Relaxed surfaces of Ni (Fm-3m)

Miller indices refer to the conventional cell with roughly a = 3.5 Å. A slab's termination, or an adsorbate's site, needn't be the most stable one. Unless it was free, the lattice is the bulk crystal's, which may come from another functional.

A (111) slab (Ni8, net moment 6 μB), relaxed in r2SCAN+rVV10:
8
Lattice="2.4509 0 0 -1.2254 2.1225 0 0 0 27.9879" pbc="T T F"
Ni 0 0 7.008
Ni 0 1.415 8.99
Ni 1.225 0.708 10.99
Ni 0 0 12.993
Ni 0 1.415 14.995
Ni 1.225 0.708 16.998
Ni 0 0 18.998
Ni 0 1.415 20.98

A (100) slab (Ni9, net moment 6.6 μB), relaxed in r2SCAN+rVV10:
9
Lattice="2.4509 0 0 0 2.4509 0 0 0 27.8442" pbc="T T F"
Ni 0 0 7.038
Ni 1.225 1.225 8.708
Ni 0 0 10.458
Ni 1.225 1.225 12.191
Ni 0 0 13.922
Ni 1.225 1.225 15.653
Ni 0 0 17.386
Ni 1.225 1.225 19.136
Ni 0 0 20.806

A (311) slab (Ni14, net moment 10.4 μB), relaxed in r2SCAN+rVV10:
14
Lattice="2.4509 0 0 -1.2254 4.0643 0 0 0 27.5657" pbc="T T F"
Ni 1.225 4.048 7.107
Ni 0 2.209 7.988
Ni 1.225 0.385 9.096
Ni 1.225 2.586 10.118
Ni 0 0.74 11.174
Ni 0 2.957 12.209
Ni 1.225 1.11 13.267
Ni 1.225 3.324 14.299
Ni 0 1.477 15.357
Ni 0 3.693 16.392
Ni 1.225 1.848 17.447
Ni 1.225 4.049 18.469
Ni 0 2.225 19.577
Ni 1.225 0.386 20.459

A (511) slab (Ni16, net moment 12 μB), relaxed in r2SCAN+rVV10:
16
Lattice="2.4509 0 0 -1.2254 6.3676 0 0 0 23.9857" pbc="T T F"
Ni 0 0.014 7.103
Ni 0 2.353 7.714
Ni 0 4.693 8.266
Ni 1.225 0.713 9.009
Ni 1.225 3.088 9.65
Ni 1.225 5.414 10.315
Ni 0 1.418 10.994
Ni 0 3.773 11.67
Ni 0 6.132 12.316
Ni 1.225 2.119 12.992
Ni 1.225 4.491 13.671
Ni 0 0.449 14.336
Ni 0 2.824 14.976
Ni 0 5.212 15.72
Ni 1.225 1.185 16.271
Ni 1.225 3.524 16.883

A (211) slab (Ni15, net moment 11.5 μB), relaxed in r2SCAN+rVV10:
15
Lattice="2.4509 0 0 0 6.0034 0 0 0 23.8851" pbc="T T F"
Ni 0 5.972 7.094
Ni 1.225 4.011 7.723
Ni 0 2.021 8.36
Ni 1.225 0.014 9.127
Ni 0 3.993 9.836
Ni 1.225 1.999 10.505
Ni 0 0.004 11.244
Ni 1.225 4.002 11.943
Ni 0 1.997 12.641
Ni 1.225 0.002 13.38
Ni 0 4.011 14.049
Ni 1.225 1.987 14.758
Ni 0 5.984 15.525
Ni 1.225 3.994 16.162
Ni 0 2.033 16.791

A (221) slab (Ni18, net moment 13.8 μB), relaxed in r2SCAN+rVV10:
18
Lattice="2.4509 0 0 0 7.3526 0 0 0 23.8005" pbc="T T F"
Ni 0 0.027 7.108
Ni 1.225 2.054 7.583
Ni 0 4.078 8.14
Ni 1.225 6.076 8.708
Ni 0 0.796 9.297
Ni 1.225 2.87 9.865
Ni 0 4.911 10.466
Ni 1.225 6.958 11.041
Ni 0 1.648 11.602
Ni 1.225 3.662 12.199
Ni 0 5.704 12.76
Ni 1.225 0.4 13.335
Ni 0 2.44 13.936
Ni 1.225 4.515 14.504
Ni 0 6.587 15.093
Ni 1.225 1.232 15.661
Ni 0 3.256 16.218
Ni 1.225 5.283 16.693

A (331) slab (Ni14, net moment 10.7 μB), relaxed in r2SCAN+rVV10:
14
Lattice="2.4509 0 0 1.2254 5.3416 0 0 0 24.3172" pbc="T T F"
Ni 2.451 0.002 7.09
Ni 1.225 1.954 7.768
Ni 2.451 3.896 8.558
Ni 2.451 0.56 9.379
Ni 1.225 2.549 10.17
Ni 2.451 4.504 10.968
Ni 2.451 1.13 11.751
Ni 1.225 3.087 12.567
Ni 2.451 5.055 13.349
Ni 2.451 1.668 14.147
Ni 1.225 3.657 14.938
Ni 1.225 0.321 15.759
Ni 2.451 2.263 16.549
Ni 1.225 4.215 17.227

A (221) slab (Ni36, net moment 27.6 μB), relaxed in r2SCAN+rVV10:
36
Lattice="2.4509 0 0 0 14.7053 0 0 0 24.3782" pbc="T T F"
Ni 0 0.035 7.112
Ni 1.225 2.059 7.59
Ni 1.225 9.411 7.672
Ni 0 11.434 8.13
Ni 0 4.081 8.164
Ni 1.225 6.117 8.716
Ni 1.225 13.429 8.708
Ni 0 0.799 9.304
Ni 0 8.118 9.278
Ni 1.225 2.864 9.879
Ni 1.225 10.2 9.867
Ni 0 4.919 10.446
Ni 0 12.257 10.459
Ni 1.225 6.961 11.041
Ni 1.225 14.302 11.04
Ni 0 1.647 11.608
Ni 0 8.999 11.611
Ni 1.225 3.683 12.187
Ni 1.225 11.023 12.191
Ni 0 5.706 12.767
Ni 0 13.058 12.77
Ni 1.225 0.403 13.338
Ni 1.225 7.744 13.337
Ni 0 2.449 13.919
Ni 0 9.786 13.932
Ni 1.225 4.505 14.511
Ni 1.225 11.842 14.499
Ni 0 6.587 15.1
Ni 0 13.906 15.075
Ni 1.225 1.277 15.67
Ni 1.225 8.588 15.662
Ni 0 3.271 16.248
Ni 0 10.624 16.214
Ni 1.225 5.294 16.706
Ni 1.225 12.646 16.789
Ni 0 14.67 17.266

A (531) slab (Ni18, net moment 13.9 μB), relaxed in r2SCAN+rVV10:
18
Lattice="4.245 0 0 -0.7075 4.1857 0 0 0 23.9398" pbc="T T F"
Ni 4.235 0.011 7.114
Ni 2.108 1.075 7.614
Ni -0.004 2.148 8.138
Ni 2.101 3.209 8.716
Ni 0.716 0.114 9.345
Ni 2.839 1.198 9.914
Ni 0.713 2.277 10.517
Ni 2.831 3.351 11.084
Ni 1.419 0.241 11.676
Ni 3.534 1.314 12.264
Ni 1.414 2.389 12.856
Ni 3.532 3.464 13.423
Ni 2.113 0.357 14.026
Ni -0.008 1.441 14.595
Ni 2.144 2.531 15.224
Ni 0.004 3.592 15.802
Ni 2.844 0.48 16.326
Ni 0.718 1.544 16.825

A (310) slab (Ni19, net moment 14.1 μB), relaxed in r2SCAN+rVV10:
19
Lattice="3.4661 0 0 0 5.4803 0 0 0 23.8446" pbc="T T F"
Ni 0 0.031 7.1
Ni 1.733 1.635 7.617
Ni 0 3.275 8.084
Ni 1.733 4.906 8.593
Ni 0 1.098 9.177
Ni 1.733 2.759 9.736
Ni 0 4.38 10.265
Ni 1.733 0.546 10.826
Ni 0 2.194 11.378
Ni 1.733 3.836 11.922
Ni 0 5.479 12.467
Ni 1.733 1.646 13.019
Ni 0 3.293 13.579
Ni 1.733 4.913 14.108
Ni 0 1.094 14.668
Ni 1.733 2.767 15.251
Ni 0 4.397 15.76
Ni 1.733 0.557 16.228
Ni 0 2.162 16.744

A (110) slab (Ni26, net moment 19.7 μB), relaxed in r2SCAN+rVV10:
26
Lattice="2.4509 0 0 0 6.9321 0 0 0 29.9107" pbc="T T F"
Ni 0 0.002 7.133
Ni 1.225 1.777 8.214
Ni 1.225 5.16 8.215
Ni 0 0.001 9.422
Ni 0 3.468 9.421
Ni 1.225 1.739 10.672
Ni 1.225 5.196 10.675
Ni 0 0.003 11.885
Ni 0 3.466 11.894
Ni 1.225 1.729 13.118
Ni 1.225 5.204 13.116
Ni 0 0.002 14.35
Ni 0 3.465 14.341
Ni 1.225 1.735 15.569
Ni 1.225 5.197 15.561
Ni 0 3.47 16.793
Ni 0 6.927 16.795
Ni 1.225 1.733 18.016
Ni 1.225 5.196 18.025
Ni 0 0.003 19.236
Ni 0 3.46 19.239
Ni 1.225 1.731 20.489
Ni 1.225 5.198 20.488
Ni 0 0.04 21.696
Ni 0 3.422 21.697
Ni 1.225 5.197 22.777

A (210) slab (Ni14, net moment 10.9 μB), relaxed in r2SCAN+rVV10:
14
Lattice="3.4661 0 0 -1.733 3.8752 0 0 0 24.0555" pbc="T T F"
Ni 1.733 3.87 7.088
Ni 1.733 1.539 7.78
Ni 0 3.078 8.494
Ni 0 0.787 9.326
Ni 1.733 2.341 10.097
Ni 1.733 0.001 10.857
Ni 0 1.546 11.638
Ni 1.733 3.104 12.418
Ni 1.733 0.774 13.199
Ni 0 2.31 13.958
Ni 1.733 3.863 14.729
Ni 1.733 1.572 15.561
Ni 0 3.111 16.276
Ni 0 0.781 16.967
